Relaxed surfaces of GeBaTe2Mg2Li2 (R-3m)

Miller indices refer to the conventional cell with roughly a = 4.6 Å, c = 35.3 Å. A slab's termination, or an adsorbate's site, needn't be the most stable one. Unless it was free, the lattice is the bulk crystal's, which may come from another functional.

A (10-14) slab (3 Ba, 3 Ge, 6 Li, 6 Mg and 6 Te atoms), relaxed in r2SCAN+rVV10:
24
Lattice="4.5972 0 0 0 12.9512 0 0 0 25.2763" pbc="T T F"
Li 0 2.308 8.051
Te 2.299 3.833 8.485
Mg 2.299 11.664 8.607
Ba 0 6.327 8.831
Ge 0 12.881 9.14
Te 2.299 8.89 9.241
Mg 2.299 1.324 9.963
Li 0 10.374 10.209
Li 2.299 4.081 11.413
Mg 0 0.293 11.827
Te 0 5.607 12.151
Ge 2.299 1.632 12.638
Ba 2.299 8.107 12.638
Te 0 10.608 13.125
Mg 0 2.971 13.449
Li 2.299 12.134 13.863
Li 0 5.841 15.067
Mg 2.299 1.94 15.314
Te 2.299 7.325 16.036
Ge 0 3.334 16.136
Ba 0 9.888 16.445
Mg 2.299 4.551 16.669
Te 2.299 12.382 16.791
Li 0 0.956 17.226

A (0001) slab (1 Ba, 1 Ge, 2 Li, 2 Mg and 2 Te atoms), relaxed in r2SCAN+rVV10 with the first 3 atoms held:
8
Lattice="4.5972 0 0 -2.2986 3.9813 0 0 0 25.734" pbc="T T F"
Li 0 2.654 11.42
Te 2.299 1.327 12.452
Ba 0 0 14.627
Mg 0 0 8.003
Ge 0 2.654 8.678
Mg 2.299 1.327 9.551
Te 0 2.654 16.852
Li 2.299 1.327 17.562

A (10-17) slab (4 Ba, 4 Ge, 8 Li, 8 Mg and 8 Te atoms), relaxed in r2SCAN+rVV10 with the first 12 atoms held:
32
Lattice="4.5972 0 0 -2.2986 15.0284 0 0 0 27.5911" pbc="T T F"
Li 0 10.445 11.435
Te 2.299 3.753 11.633
Mg 0 13.563 12.36
Ge 0 0 12.896
Mg 2.299 1.465 13.432
Te 0 11.275 14.159
Li 2.299 4.583 14.357
Ba 2.299 8.745 14.461
Li 2.299 12.906 14.565
Te 0 6.214 14.762
Mg 0 0.996 15.49
Ge 2.299 2.461 16.026
Te 0 6.156 7.866
Ba 2.299 3.663 8.125
Li 0 14.653 8.215
Te 0 1.177 8.337
Li 2.299 7.532 8.356
Mg 2.299 11.356 9.619
Ge 0 12.624 9.834
Mg 2.299 14.187 10.335
Te 2.299 8.82 10.917
Li 0 2.125 11.182
Ba 0 6.25 11.29
Mg 0 3.952 16.537
Li 2.299 0.231 17.424
Li 0 7.096 17.431
Te 2.299 13.786 17.369
Ba 0 11.308 17.631
Te 2.299 8.766 17.957
Mg 2.299 3.492 18.526
Ge 0 4.88 19.075
Mg 2.299 6.245 19.316

A (1 0 -1 10) slab (4 Ba, 4 Ge, 8 Li, 8 Mg and 8 Te atoms), relaxed in r2SCAN+rVV10:
32
Lattice="4.5972 0 0 0 17.7672 0 0 0 25.2268" pbc="T T F"
Te 0 5.191 7.881
Li 2.299 6.634 8.157
Ba 2.299 2.742 8.443
Mg 2.299 10.595 8.733
Ge 0 11.947 8.791
Mg 2.299 13.413 9.101
Te 0 0.329 9.238
Li 2.299 16.716 9.558
Te 2.299 8.352 10.497
Li 0 10.085 10.8
Ba 0 5.862 11.231
Mg 0 13.227 11.176
Ge 2.299 14.805 11.372
Mg 0 16.303 11.554
Li 0 1.73 11.741
Te 2.299 3.416 11.821
Te 0 11.378 13.406
Li 2.299 13.064 13.486
Mg 2.299 16.258 13.672
Ge 0 17.755 13.855
Ba 2.299 8.932 13.996
Mg 2.299 1.567 14.051
Li 2.299 4.709 14.427
Te 0 6.441 14.729
Li 0 15.845 15.668
Te 2.299 14.465 15.989
Mg 0 1.38 16.126
Ge 2.299 2.846 16.436
Mg 0 4.199 16.494
Ba 0 12.052 16.784
Li 0 8.16 17.07
Te 2.299 9.602 17.346
